Relaxed structures: PtO2 on PdS2

In the stack, the two sheets are strained by up to about 3% to share a cell.

The stack (O30Pd8Pt15S16), relaxed in r2SCAN+rVV10:
69
Lattice="11.0265 0 0 0.2203 11.1404 0 0 0 20.0177" pbc="T T F"
S 0.642 2.15 7.017
S 6.147 2.164 7.046
S 2.281 4.954 7.03
S 7.789 4.953 7.032
S 0.747 7.733 7.042
S 6.253 7.736 7.05
S 2.386 10.527 7.043
S 7.891 10.524 7.021
Pd 0.122 5.571 7.649
Pd 0.002 -0.001 7.662
Pd 5.512 0.007 7.662
Pd 2.811 2.79 7.657
Pd 8.323 2.786 7.66
Pd 5.63 5.577 7.663
Pd 2.916 8.36 7.665
Pd 8.429 8.362 7.653
S 8.847 0.609 8.25
S 10.516 3.398 8.22
S 8.987 6.192 8.229
S 3.346 0.625 8.263
S 4.996 3.418 8.252
S 3.456 6.183 8.26
S 5.092 8.989 8.254
S 10.61 8.976 8.252
O 9.645 0.685 11.099
O 1.56 1.421 11.089
O 4.514 2.155 11.083
O 7.476 2.908 11.087
O 10.421 3.657 11.112
O 2.353 4.387 11.078
O 5.315 5.136 11.086
O 8.261 5.874 11.114
O 0.192 6.616 11.082
O 3.153 7.371 11.09
O 6.113 8.097 11.096
O 9.055 8.846 11.086
O 1 9.597 11.091
O 3.944 10.326 11.092
O 6.898 11.073 11.077
Pt 0.313 0.17 12.077
Pt 3.264 0.909 12.066
Pt 6.218 1.652 12.06
Pt 9.174 2.399 12.079
Pt 1.104 3.14 12.07
Pt 4.057 3.88 12.058
Pt 7.011 4.623 12.077
Pt 9.968 5.372 12.083
Pt 1.897 6.11 12.058
Pt 4.853 6.852 12.07
Pt 7.808 7.597 12.08
Pt 10.764 8.341 12.059
Pt 2.693 9.082 12.076
Pt 5.648 9.822 12.065
Pt 8.601 10.568 12.061
O 4.967 0.402 13.041
O 7.916 1.142 13.044
O 2.808 2.631 13.042
O 5.751 3.365 13.043
O 0.651 4.863 13.047
O 3.596 5.599 13.04
O 1.434 7.826 13.043
O 7.35 9.324 13.046
O 10.301 10.056 13.044
O 10.878 1.892 13.055
O 8.712 4.119 13.06
O 6.55 6.343 13.055
O 9.517 7.1 13.052
O 4.399 8.572 13.051
O 2.235 10.802 13.055
